Relaxed structures: amorphous Al34Ba30La28Si8 oxide

A learned potential made each cell by melting and quenching, and DFT then relaxed it at 0 K.

A cell of the glass, with its volume free (Al14Ba13La12O58Si3), relaxed in r2SCAN+rVV10:
100
Lattice="11.871 0 0 0 11.871 0 0 0 11.871" pbc="T T T"
Al 0.972 11.13 0.015
Al 0.964 5.57 0.164
Si 3.988 6.602 0.151
Al 5.707 4.233 0.387
O 7.269 5.053 0.462
O 2.388 6.596 0.521
O 11.362 11.827 0.583
O 4.153 1.204 0.811
Ba 1.151 2.226 0.816
La 5.843 8.955 0.792
Al 3.776 11.343 0.941
O 7.411 11.604 0.984
O 2.082 11.14 1.4
O 4.788 6.836 1.574
O 0.524 4.918 1.753
O 10.071 9.551 1.793
La 10.166 4.24 1.889
Ba 0.672 8.5 1.914
O 5.19 3.681 1.981
O 9.42 6.827 2.189
Al 4.334 2.158 2.266
O 4.655 10.555 2.261
O 7.298 8.829 2.623
O 11.263 2.371 2.728
Al 9.013 8.491 2.706
O 2.748 2.581 2.931
Ba 2.902 5.364 2.935
Ba 6.98 5.85 3.08
La 6.667 11.347 3.142
Ba 10.314 0.032 3.179
O 5.114 1.242 3.563
O 1.518 7.325 3.922
O 9.336 4.572 4.008
Ba 2.835 11.297 4.23
O 9.381 8.621 4.444
La 0.887 2.469 4.598
O 8.086 0.807 4.66
Ba 10.888 6.527 4.863
O 0.183 0.26 5.011
La 4.683 2.943 5.231
O 6.468 4.411 5.247
O 2.315 4.233 5.304
O 3.527 9.047 5.255
Al 2.344 7.778 5.394
O 6.585 9.476 5.491
La 8.634 3.207 5.721
Al 8.256 8.862 5.778
O 2.941 1.361 5.932
O 3.361 6.457 6.03
O 11.082 2.853 6.235
Al 4.946 9.365 6.25
O 0.97 7.906 6.495
Si 2.75 5.064 6.62
La 7.148 11.837 6.645
O 8.328 7.336 6.72
O 4.687 11.053 6.674
O 8.831 10.127 6.854
O 5.504 1.715 6.989
La 11.217 0.792 7.148
Al 4.033 0.729 7.151
Ba 5.911 6.01 7.232
O 3.964 4.298 7.369
O 8.876 1.45 7.591
O 8.694 4.532 7.702
O 1.526 5.306 7.676
O 5.096 8.428 7.708
O 10.83 6.46 7.788
Al 0.687 6.838 7.835
Al 9.079 6.235 7.903
Ba 11.03 9.511 7.936
O 1.204 11.154 8.253
O 0.959 1.874 8.702
O 3.394 0.752 8.795
Ba 11.404 3.955 9.016
Ba 7.277 8.955 8.99
Si 1.779 0.53 9.105
Al 8.746 0.674 9.166
O 7.252 11.567 9.163
O 1.056 7.735 9.251
O 10.174 11.575 9.331
O 8.232 6.482 9.43
Ba 3.245 9.407 9.407
Ba 3.387 3.416 9.712
La 8.02 3.931 10.193
O 10.348 8.732 10.303
O 8.441 1.683 10.55
Al 0.112 8.192 10.623
O 1.747 0.315 10.719
O 5.894 3.042 10.946
O 1.267 4.263 10.935
O 4.444 7.745 10.988
La 6.174 0.701 11.095
O 9.896 4.518 11.303
O 0.997 9.489 11.348
O 4.597 10.694 11.387
O 4.359 5.105 11.497
O 7.791 8.854 11.466
La 9.176 6.943 11.582
La 9.478 10.704 11.617
O 11.686 6.874 11.728

A cell of the glass, with its volume free (Al14Ba12La12O59Si4), relaxed in r2SCAN+rVV10:
101
Lattice="11.7343 0 0 0 11.7343 0 0 0 11.7343" pbc="T T T"
O 1.953 10.916 0.169
O 2.596 8.133 0.448
O 9.395 11.104 0.354
O 2.352 4.426 0.52
La 7.061 10.649 0.819
O 6.487 1.171 1.21
Si 5.131 2.096 1.255
O 3.787 1.141 1.428
O 4.371 10.034 1.499
Al 3.028 11.262 1.495
Al 3.912 8.287 1.586
O 7.798 6.743 1.724
O 5.173 7.063 1.773
Al 9.952 11.294 2.004
Al 1.694 4.644 2.107
O 0.838 6.199 2.061
La 0.735 8.453 2.242
O 11.16 0.783 2.293
Ba 10.033 5.568 2.376
O 9.377 2.992 2.504
Si 6.603 7.42 2.546
O 5.333 3.082 2.551
O 0.418 3.58 2.692
O 6.735 9.06 2.681
O 10.659 9.903 2.841
O 8.409 11.521 2.87
Al 10.955 2.363 3.015
O 2.387 11.129 3.13
O 3.208 8.155 3.192
La 7.469 1.973 3.316
O 2.84 4.479 3.416
La 4.691 10.172 3.917
Ba 3.036 1.882 4.01
O 6.41 6.934 4.128
La 4.882 5.003 4.162
O 5.23 0.63 4.275
O 9.723 7.32 4.349
La 8.641 9.454 4.367
La 0.147 11.388 4.5
O 11.212 2.027 4.747
O 7.23 4.131 4.787
O 1.062 8.246 4.802
Al 2.751 7.839 4.888
Ba 0.884 4.585 5.235
La 8.537 6.041 5.721
O 3.324 6.327 5.651
O 3.782 9.025 5.724
O 6.479 10.415 5.69
Al 6.032 0.378 5.822
O 7.332 1.567 5.764
O 10.086 10.602 5.801
O 4.902 3.29 6.026
O 1.552 0.102 6.223
Al 6.644 3.197 6.161
O 8.055 8.194 6.397
O 2.435 2.836 6.526
O 10.725 5.552 6.64
La 5.779 7.954 6.612
Ba 11.149 8.317 6.651
Ba 9.637 2.076 6.902
O 5.131 0.836 7.241
Al 1.582 1.477 7.269
Al 4.022 2.256 7.409
O 7.484 3.609 7.624
O 5.887 5.917 7.731
Ba 3.218 10.463 7.852
La 3.409 5.2 7.988
Ba 8.161 10.397 8.001
O 0.131 1.924 8.111
O 2.828 1.166 8.446
Al 10.362 5.61 8.362
O 8.67 6.083 8.355
O 5.788 9.19 8.522
Al 7.215 5.085 8.586
O 4.409 3.32 8.77
O 10.383 3.929 8.928
O 11.302 6.924 9.113
O 9.131 0.832 9.213
Si 0.015 3.103 9.267
O 1.268 4.111 9.253
O 10.22 9.548 9.316
Ba 6.428 1.878 9.623
O 1.293 9.322 9.615
O 3.069 6.274 9.8
Al 11.487 8.521 9.945
Si 5.583 9.596 10.088
O 7.192 4.728 10.288
O 3.976 9.717 10.279
O 6.282 11.074 10.308
La 10.786 11.661 10.326
O 11.581 2.265 10.65
Ba 2.61 2.208 10.848
Ba 8.701 7.165 10.942
Al 2.402 9.459 10.989
La 1.024 5.979 11.105
O 6.369 8.644 11.149
Ba 9.201 3.268 11.393
Ba 4.921 5.445 11.387
O 5.013 2.858 11.593
O 10.407 5.326 11.627
O 11.492 8.171 11.663

A cell of the glass, with its volume free (Al15Ba13La11O58Si3), relaxed in r2SCAN+rVV10:
100
Lattice="11.7996 0 0 0 11.7996 0 0 0 11.7996" pbc="T T T"
O 10.878 9.445 0.078
O 10.173 2.868 0.161
Al 0.304 10.77 0.234
O 6.414 4.916 0.436
O 0.599 7.146 0.392
O 4.56 10.627 0.528
Al 0.879 5.385 0.569
O 5.032 7.317 0.742
O 4.103 3.067 0.834
O 8.435 10.449 0.894
O 11.222 0.224 1.01
La 8.969 0.997 1.089
O 1.021 2.989 1.073
La 2.757 7.904 1.057
O 1.732 10.186 1.075
O 2.515 5.458 1.237
La 10.23 7.252 1.239
Al 6.278 6.345 1.461
Al 11.119 3.325 1.588
O 11.246 5.086 1.633
Al 3.222 11.02 1.61
O 2.689 0.856 1.721
Al 2.652 2.618 1.708
O 7.777 7.197 1.957
La 6.361 10.363 2.246
Ba 6.219 3.161 2.32
O 7.143 0.645 2.787
O 10.568 2.318 2.911
O 5.641 5.674 2.964
La 0.374 0.571 3.158
O 10.825 8.255 3.172
O 3.927 10.575 3.162
O 2.774 3.022 3.417
O 2.422 7.615 3.425
La 3.178 5.306 3.646
Al 7.495 7.823 3.586
O 5.918 8.608 3.723
O 8.305 9.349 3.921
O 10.527 11.136 4.106
Al 10.021 9.475 4.178
Ba 4.064 1.004 4.57
Al 6.098 5.613 4.701
O 6.25 3.859 4.813
O 7.576 6.622 4.846
La 3.892 8.78 4.842
La 0.583 7.486 4.97
O 1.656 0.619 5.076
Ba 8.653 0.931 5.15
O 1.45 5.438 5.169
O 4.598 6.297 5.382
Ba 0.851 3.063 5.819
O 10.387 8.751 5.783
O 10.117 2.902 6.322
O 2.049 8.507 6.314
Ba 9.467 5.682 6.447
O 4.322 10.606 6.405
Ba 6.909 9.067 6.508
O 6.381 0.695 6.758
Ba 1.727 11.05 7.133
Ba 5.918 3.243 7.172
O 3.189 3.419 7.193
O 8.77 10.72 7.212
Al 9.936 9.416 7.342
O 7.255 5.481 7.437
Ba 3.018 6.102 7.563
Al 5.071 11.667 7.568
Al 9.909 2.573 8.003
O 5.521 7.529 8.042
O 0.226 6.197 8.141
O 9.101 8.051 8.113
O 3.882 1.052 8.18
O 1.335 1.828 8.255
O 11.297 10.021 8.267
Si 2.867 2.362 8.378
O 8.191 2.535 8.374
Si 6.301 6.192 8.526
O 10.488 1.092 8.793
La 7.833 0.359 8.951
O 10.662 3.768 9.032
O 5.771 10.987 9.031
O 5.232 5.081 9.083
Al 10.968 11.333 9.359
Al 11.354 5.302 9.466
Al 8.83 7.369 9.685
Ba 0.793 8.122 9.737
O 7.258 6.614 9.799
O 3.047 2.91 9.909
O 10.078 6.278 10.255
O 9.507 10.999 10.34
Ba 5.388 8.729 10.391
O 0.589 11.385 10.396
La 0.396 2.35 10.481
O 3.104 7.288 10.476
Ba 8.203 4.02 10.563
O 0.715 4.784 10.708
Ba 4.744 1.056 10.986
O 8.631 8.525 10.981
O 7.363 1.467 11.213
La 4.131 5.016 11.217
Si 9.331 9.872 11.495

A cell of the glass, with its volume free (Al14Ba12La12O57Si3), relaxed in r2SCAN+rVV10:
98
Lattice="11.6392 0 0 0 11.6392 0 0 0 11.6392" pbc="T T T"
Ba 3.286 11.127 0.043
O 10.821 2.599 0.125
O 9.236 4.848 0.539
Al 1.457 7.78 0.48
Al 9.114 3.102 0.578
O 2.045 6.09 0.613
O 0.725 0.646 0.71
Ba 10.196 9.504 0.668
O 1.785 3.425 0.868
Ba 4.598 6.695 1.118
O 7.49 8.407 1.057
Al 0.524 2.277 1.327
O 8.118 11.094 1.611
La 4.598 3.01 1.844
Al 1.729 4.894 1.877
O 8.934 2.141 2.036
O 0.83 8.386 2.031
O 4.592 10.793 2.148
Ba 8.138 6.272 2.393
O 6.233 4.358 2.622
Al 9.005 0.501 2.706
O 0.268 5.28 2.712
La 6.554 9.781 2.818
O 3.164 4.786 2.901
Ba 1.229 10.747 2.867
O 2.969 1.381 3.024
O 0.323 2.272 3.05
O 10.427 11.176 3.096
O 5.631 7.688 3.217
Al 4.28 0.292 3.423
O 5.661 1.357 3.493
La 0.304 7.184 4.031
Al 1.69 1.983 4.097
O 9.693 7.348 4.084
O 8.277 0.55 4.323
Al 6.34 4.39 4.338
Ba 9.969 3.348 4.389
Al 3.068 4.724 4.679
Al 6.846 1.444 4.809
O 3.98 10.9 4.807
O 7.173 5.833 4.918
O 0.648 9.44 5.033
O 2.034 3.372 5.108
O 4.772 4.621 5.143
O 1.231 0.714 5.235
O 7.187 3.111 5.177
O 6.458 9.503 5.228
O 2.542 6.264 5.393
La 5.326 7.384 5.361
La 10.413 11.02 5.517
Al 5.383 10.712 5.859
O 10.814 5.277 6.077
O 6.056 0.65 6.178
La 8.9 6.976 6.205
La 2.264 10.249 6.433
O 10.203 1.593 6.519
O 9.542 9.218 6.8
La 0.913 2.257 7.115
Al 2.406 6.457 7.162
La 5.974 4.74 7.336
O 6.719 7.133 7.324
O 4.718 10.17 7.369
O 2.139 8.156 7.514
Si 11.149 5.194 7.669
O 0.491 11.213 7.69
O 3.042 2.281 7.924
O 1.122 5.496 7.929
O 8.049 4.246 7.991
O 3.887 5.939 7.97
Ba 7.455 9.786 8.056
La 4.818 0.978 8.361
La 8.939 2.194 8.393
O 10.973 3.752 8.413
O 10.241 6.33 8.411
Ba 11.353 8.629 8.749
O 7.134 0.67 8.894
O 5.487 3.266 9.061
O 2.708 11.162 9.083
Si 1.12 11.511 9.169
Ba 4.163 8.354 9.261
O 0.729 1.434 9.556
Ba 3.03 4.091 9.758
Ba 8.138 5.84 9.965
O 8.443 8.692 10.271
O 0.293 10.735 10.332
O 9.601 0.581 10.488
Al 5.985 3.087 10.723
O 6.163 7.3 10.699
O 6.123 9.929 10.827
Al 11.263 0.908 10.933
O 7.741 2.881 11.024
Ba 11.462 5.139 10.989
O 0.025 7.67 11.097
Si 7.047 8.603 11.131
La 7.395 0.352 11.212
O 5.223 1.568 11.296
O 2.9 8.609 11.548
O 5.053 4.305 11.577

A cell of the glass, with its volume free (Al14Ba13La12O60Si4), relaxed in r2SCAN+rVV10:
103
Lattice="11.9286 0 0 0 11.9286 0 0 0 11.9286" pbc="T T T"
O 2.124 3.102 0.048
Ba 2.235 0.142 0.091
O 3.321 6.857 0.268
O 6.074 7.783 0.637
O 10.276 6.043 0.834
O 4.726 11.797 0.91
La 8.588 3.948 1.084
O 6.065 4.68 1.189
O 1.405 10.068 1.152
La 4.009 3.328 1.437
O 9.295 0.064 1.471
O 9.174 8.536 1.459
Al 10.775 1.101 1.568
Ba 6.847 10.067 1.621
Si 2.784 6.648 1.802
Ba 0.269 4.58 1.869
O 1.329 7.273 1.933
O 10.359 2.738 1.965
O 2.763 5.044 2.202
Al 9.671 7.035 2.204
Ba 11.193 9.837 2.294
Si 4.64 0.455 2.42
O 5.795 1.656 2.361
O 3.222 1.257 2.573
O 8.452 5.881 2.74
La 6.174 6.443 2.678
O 3.863 7.168 2.911
O 11.524 0.443 3.02
Ba 2.695 9.392 3.391
O 7.877 3.157 3.527
O 4.888 11.228 3.505
O 10.813 7.31 3.569
O 6.712 8.614 3.587
Al 6.241 2.635 3.796
O 5.005 3.89 4.029
Ba 9.188 1.204 4.3
O 0.503 4.917 4.325
Ba 1.525 1.275 4.512
La 2.849 5.207 4.706
Al 11.904 6.54 4.786
Si 6.275 8.426 5.104
O 6.171 1.579 5.233
Ba 8.853 5.003 5.193
O 1.583 7.174 5.349
O 6.635 6.826 5.387
O 4.703 8.76 5.406
O 2.378 10.961 5.428
La 4.72 11.212 5.93
O 2.615 3.315 6.062
O 7.124 9.428 6.101
O 10.807 6.508 6.209
Ba 10.05 8.993 6.548
La 5.073 3.111 6.605
O 4.31 5.619 6.632
O 9.852 2.273 6.763
Al 5.979 6.119 6.916
O 10.685 11.661 6.929
O 3.765 0.94 7.097
O 0.613 1.592 7.147
O 6.921 4.657 7.135
La 3.155 7.828 7.153
Si 10.933 1.281 7.435
Al 1.751 2.948 7.531
La 1.298 10.91 7.604
O 0.522 8.773 7.662
Al 6.811 8.995 7.835
O 5.891 7.541 7.922
O 3.365 9.96 8.032
La 0.092 6.434 8.232
O 0.784 4.138 8.378
O 5.929 10.4 8.426
O 8.413 9.111 8.482
Ba 8.174 11.686 8.659
Al 4.083 1.324 8.757
O 5.793 1.858 8.799
O 2.893 2.649 8.903
O 2.326 6.739 8.97
O 10.801 1.295 9.104
Ba 8.433 3.514 9.115
Al 4.44 10.282 9.386
O 4.045 0.018 9.934
O 10.495 6.882 9.931
O 0.786 11.186 9.927
La 3.001 4.944 10.179
Al 11.248 0.034 10.375
La 0.334 3.016 10.505
O 5.093 6.142 10.489
O 4.226 9.06 10.611
O 9.768 11.154 10.654
O 10.312 4.046 10.924
Ba 8.36 7.947 10.882
O 7.686 5.008 10.96
O 0.687 5.451 11.027
O 4.936 3.503 11.122
Al 10.868 5.704 11.147
Ba 1.348 8.461 11.131
La 5.906 1.222 11.193
O 8.203 1.81 11.326
Al 6.011 4.915 11.344
O 7.223 11.261 11.272
Al 4.767 7.61 11.421
Al 8.719 0.143 11.742
O 11.533 1 11.866

A cell of the glass, with its volume free (Al14Ba13La12O58Si3), relaxed in r2SCAN+rVV10:
100
Lattice="11.7156 0 0 0 11.7156 0 0 0 11.7156" pbc="T T T"
Al 9.504 7.795 0.087
Al 0.48 6.675 0.382
O 3.677 3.614 0.497
O 8.437 10.874 0.633
O 11.317 11.291 0.589
Ba 2.28 10.309 0.695
O 8.078 6.958 0.774
O 1.93 1.555 1.197
O 4.437 8.47 1.222
O 10.037 8.78 1.44
Al 9.962 10.537 1.421
O 6.077 2.182 1.721
O 0.357 6.423 2.131
La 6.83 9.023 2.097
La 7.982 1.325 2.247
La 2.133 4.649 2.202
Ba 5.748 4.605 2.204
O 6.205 11.229 2.206
La 4.297 1.145 2.517
La 0.213 1.212 2.606
Ba 9.556 5.826 2.811
Al 3.81 8.032 2.839
O 0.111 3.528 2.996
O 10.041 11.297 3.019
O 8.236 3.67 3.097
O 3.486 6.331 3.054
O 2.458 9.118 3.206
O 3.765 3.257 3.292
Ba 0.045 8.659 3.367
O 8.069 8.147 3.825
O 5.138 8.566 3.886
O 1.777 0.646 4.177
Al 7.626 3.394 4.708
Al 0.237 3.9 4.712
O 4.802 1.034 4.846
O 7.623 1.577 4.759
O 6.212 4.43 5.027
Ba 8.821 10.272 5.064
O 1.81 4.56 5.18
O 10.821 5.193 5.181
Ba 3.582 10.502 5.224
La 4.025 3.374 5.484
O 11.634 2.401 5.574
Ba 6.535 7.397 5.637
Al 6.287 0.986 5.751
Al 1.252 1.25 5.755
Ba 2 7.083 5.783
O 8.747 3.754 6.013
O 11.604 8.856 6.048
Si 9.721 5.008 6.386
O 6.722 11.139 6.43
O 8.766 6.311 6.489
O 0.639 11.63 6.696
O 2.421 2.051 6.813
O 6.082 2.206 6.989
Al 11.402 10.226 7.126
Ba 9.433 1.635 7.345
O 9.732 10.699 7.341
O 3.65 8.964 7.563
O 3.481 11.583 7.667
O 10.416 4.703 7.824
Ba 1.228 4.021 7.899
Ba 6.862 4.622 7.893
O 1.204 6.522 8.018
O 7.346 8.869 8.088
Al 6.982 10.588 8.082
O 4.175 4.187 8.192
Ba 10.22 7.46 8.252
Si 3.928 10.26 8.507
La 4.534 1.85 8.606
O 0.147 9.993 8.846
La 1.408 0.426 8.924
O 5.428 10.695 8.99
O 8.425 3.158 9.298
O 7.819 11.57 9.278
O 11.116 1.42 9.357
La 1.777 8.185 9.442
O 7.522 6.543 9.692
Al 7.45 8.311 9.746
O 2.93 10.287 9.815
O 2.503 2.385 9.979
La 9.899 11.176 10.149
O 3.754 7.346 10.237
O 6.113 2.346 10.31
La 3.608 5.008 10.403
O 9.093 8.73 10.354
Ba 10.577 3.826 10.543
Si 7.615 2.845 10.674
O 6.289 8.84 10.985
Al 7.253 5.939 11.31
La 6.324 11.634 11.263
O 1.462 5.349 11.434
O 10.577 6.471 11.361
Al 4.938 7.769 11.413
O 7.679 4.266 11.522
O 8.438 1.755 11.56
Al 3.037 2.07 11.637
O 1.063 8.253 11.641
O 4.116 0.654 11.651
O 5.542 6.099 11.684
